Relaxed surfaces of Mn8TaNb3Sn4 (Pm-3m)

Miller indices refer to the conventional cell with roughly a = 6.4 Å. A slab's termination, or an adsorbate's site, needn't be the most stable one. Unless it was free, the lattice is the bulk crystal's, which may come from another functional.

A (110) slab (24 Mn, 9 Nb, 12 Sn and 3 Ta atoms, net moment 69.7 μB), relaxed in r2SCAN with the first 16 atoms held:
48
Lattice="6.4139 0 0 0 9.0706 0 0 0 26.2475" pbc="T T F"
Mn 1.597 0 12.004
Mn 4.817 0 12.004
Sn 0 2.268 11.995
Nb 3.207 2.268 11.995
Mn 1.597 4.535 11.985
Mn 4.817 4.535 11.985
Sn 0 6.803 11.995
Nb 3.207 6.803 11.995
Ta 0 0 14.262
Sn 3.207 0 14.262
Mn 1.597 2.258 14.262
Mn 4.817 2.258 14.262
Nb 0 4.535 14.262
Sn 3.207 4.535 14.262
Mn 1.597 6.812 14.262
Mn 4.817 6.812 14.262
Mn 1.714 0 7.402
Mn 4.7 0 7.402
Sn 0 2.27 7.353
Mn 1.699 4.535 7.435
Mn 4.715 4.535 7.435
Sn 0 6.8 7.353
Nb 3.207 2.277 7.553
Nb 3.207 6.794 7.553
Nb 0 0 9.7
Mn 1.596 2.277 9.697
Mn 4.818 2.277 9.697
Ta 0 4.535 9.703
Mn 1.596 6.793 9.697
Mn 4.818 6.793 9.697
Sn 3.207 0 9.781
Sn 3.207 4.535 9.78
Mn 1.6 0 16.545
Mn 4.814 0 16.545
Sn 0 2.265 16.485
Sn 0 6.805 16.485
Nb 3.207 2.267 16.554
Mn 1.596 4.535 16.559
Mn 4.818 4.535 16.559
Nb 3.207 6.803 16.554
Nb 0 0 18.702
Ta 0 4.535 18.665
Sn 3.207 0 18.884
Mn 1.491 2.279 18.862
Mn 4.923 2.279 18.862
Sn 3.207 4.535 18.894
Mn 1.491 6.792 18.862
Mn 4.923 6.792 18.862

A (100) slab (16 Mn, 6 Nb, 8 Sn and 2 Ta atoms, net moment 45.9 μB), relaxed in r2SCAN with the first 16 atoms held:
32
Lattice="6.4139 0 0 0 6.4139 0 0 0 26.1177" pbc="T T F"
Mn 1.597 1.597 10.644
Mn 4.817 1.597 10.644
Mn 1.597 4.817 10.644
Mn 4.817 4.817 10.644
Sn 0 0 12.254
Nb 3.207 0 12.254
Nb 0 3.207 12.254
Sn 3.207 3.207 12.254
Mn 1.597 1.597 13.864
Mn 4.817 1.597 13.864
Mn 1.597 4.817 13.864
Mn 4.817 4.817 13.864
Ta 0 0 15.461
Sn 3.207 0 15.461
Sn 0 3.207 15.461
Nb 3.207 3.207 15.461
Mn 1.596 1.596 7.408
Mn 4.817 1.596 7.408
Mn 1.596 4.817 7.408
Mn 4.817 4.817 7.408
Ta 0 0 9.032
Sn 3.207 0 9.022
Sn 0 3.207 9.022
Nb 3.207 3.207 9.035
Mn 1.595 1.595 17.095
Mn 4.818 1.595 17.095
Mn 1.595 4.818 17.095
Mn 4.818 4.818 17.095
Nb 3.207 0 18.573
Nb 0 3.207 18.573
Sn 0 0 18.733
Sn 3.207 3.207 18.714

A (210) slab (32 Mn, 12 Nb, 16 Sn and 4 Ta atoms, net moment 93.6 μB), relaxed in r2SCAN with the first 24 atoms held:
64
Lattice="6.4139 0 0 0 14.3418 0 0 0 27.0876" pbc="T T F"
Mn 1.597 13.616 11.747
Mn 4.817 13.616 11.747
Mn 1.597 6.451 11.758
Mn 4.817 6.451 11.758
Nb 0 1.434 12.467
Sn 3.207 1.434 12.467
Sn 0 8.605 12.467
Nb 3.207 8.605 12.467
Mn 1.597 3.594 13.187
Mn 4.817 3.594 13.187
Mn 1.597 10.759 13.175
Mn 4.817 10.759 13.175
Ta 0 5.737 13.901
Sn 3.207 5.737 13.901
Sn 0 12.908 13.901
Nb 3.207 12.908 13.901
Mn 1.597 0.714 14.627
Mn 4.817 0.714 14.627
Mn 1.597 7.879 14.615
Mn 4.817 7.879 14.615
Sn 0 2.868 15.335
Nb 3.207 2.868 15.335
Nb 0 10.039 15.335
Sn 3.207 10.039 15.335
Mn 1.565 0.652 7.458
Mn 4.849 0.652 7.458
Sn 3.207 2.883 8.042
Ta 0 2.762 8.304
Mn 1.504 5.018 8.787
Mn 4.91 5.018 8.787
Mn 1.63 12.186 8.848
Mn 4.784 12.186 8.848
Sn 3.207 7.217 9.532
Sn 0 14.312 9.64
Nb 3.207 14.332 9.618
Nb 0 7.129 9.703
Mn 1.467 9.389 10.182
Mn 4.947 9.389 10.182
Mn 1.601 2.169 10.299
Mn 4.813 2.169 10.299
Nb 3.207 4.306 11.005
Sn 3.207 11.427 11.02
Ta 0 11.519 11.013
Sn 0 4.29 11.06
Mn 1.579 5.008 16.063
Mn 4.835 5.008 16.063
Mn 1.616 12.204 16.091
Mn 4.798 12.204 16.091
Sn 3.207 0.05 16.715
Ta 0 0.013 16.774
Nb 3.207 7.144 16.754
Sn 0 7.164 16.873
Mn 1.609 2.202 17.471
Mn 4.805 2.202 17.471
Mn 1.712 9.338 17.561
Mn 4.701 9.338 17.561
Nb 0 4.263 18.125
Nb 3.207 11.548 18.137
Sn 3.207 4.407 18.231
Sn 0 11.518 18.303
Mn 1.709 13.777 18.977
Mn 4.705 13.777 18.977
Nb 3.207 1.6 19.473
Sn 0 1.59 19.64

A (310) slab (48 Mn, 18 Nb, 24 Sn and 6 Ta atoms, net moment 139.6 μB), relaxed in r2SCAN with the first 40 atoms held:
96
Lattice="6.4139 0 0 0 20.2824 0 0 0 29.0894" pbc="T T F"
Mn 1.597 2.037 12.516
Mn 4.817 2.037 12.516
Sn 0 7.099 12.512
Nb 3.207 7.099 12.512
Mn 1.597 12.161 12.508
Mn 4.817 12.161 12.508
Sn 0 17.24 12.512
Nb 3.207 17.24 12.512
Ta 0 4.056 13.526
Sn 3.207 4.056 13.526
Mn 1.597 9.131 13.518
Mn 4.817 9.131 13.518
Nb 0 14.198 13.526
Sn 3.207 14.198 13.526
Mn 1.597 19.264 13.535
Mn 4.817 19.264 13.535
Sn 0 1.014 14.541
Nb 3.207 1.014 14.541
Mn 1.597 6.076 14.536
Mn 4.817 6.076 14.536
Sn 0 11.155 14.541
Nb 3.207 11.155 14.541
Mn 1.597 16.234 14.545
Mn 4.817 16.234 14.545
Mn 1.597 3.047 15.546
Mn 4.817 3.047 15.546
Nb 0 8.113 15.555
Sn 3.207 8.113 15.555
Mn 1.597 13.179 15.563
Mn 4.817 13.179 15.563
Ta 0 18.254 15.555
Sn 3.207 18.254 15.555
Sn 0 5.071 16.569
Nb 3.207 5.071 16.569
Mn 1.597 10.149 16.573
Mn 4.817 10.149 16.573
Sn 0 15.212 16.569
Nb 3.207 15.212 16.569
Mn 1.597 20.274 16.565
Mn 4.817 20.274 16.565
Mn 1.625 17.117 7.487
Mn 4.789 17.117 7.487
Sn 0 19.276 8.343
Mn 1.592 14.176 8.427
Mn 4.822 14.176 8.427
Nb 3.207 19.135 8.549
Mn 1.706 1.031 9.394
Mn 4.707 1.031 9.394
Mn 1.607 11.127 9.433
Mn 4.806 11.127 9.433
Ta 0 16.185 9.503
Sn 3.207 16.151 9.555
Sn 0 3.1 10.405
Mn 1.571 8.117 10.451
Mn 4.843 8.117 10.451
Sn 0 13.148 10.464
Nb 3.207 13.169 10.482
Mn 1.605 18.251 10.465
Mn 4.809 18.251 10.465
Nb 3.207 2.994 10.574
Mn 1.688 5.13 11.429
Mn 4.726 5.13 11.429
Nb 0 0.001 11.465
Ta 0 10.141 11.485
Sn 3.207 10.127 11.477
Mn 1.559 15.192 11.532
Mn 4.855 15.192 11.532
Sn 3.207 20.258 11.54
Ta 0 12.189 17.542
Nb 0 1.996 17.572
Mn 1.577 7.101 17.619
Mn 4.837 7.101 17.619
Sn 3.207 12.18 17.551
Mn 1.595 17.257 17.604
Mn 4.819 17.257 17.604
Sn 3.207 1.998 17.672
Nb 3.207 19.221 18.49
Nb 3.207 9.143 18.591
Sn 0 9.192 18.556
Mn 1.611 14.222 18.603
Mn 4.803 14.222 18.603
Sn 0 19.301 18.644
Mn 1.5 4.067 18.681
Mn 4.914 4.067 18.681
Ta 0 6.185 19.505
Nb 0 16.226 19.507
Mn 1.579 11.252 19.576
Mn 4.835 11.252 19.576
Sn 3.207 6.119 19.71
Sn 3.207 16.261 19.654
Nb 3.207 13.182 20.523
Mn 1.481 8.24 20.727
Mn 4.932 8.24 20.727
Sn 0 13.32 20.655
Nb 0 10.361 21.483
Sn 3.207 10.314 21.622
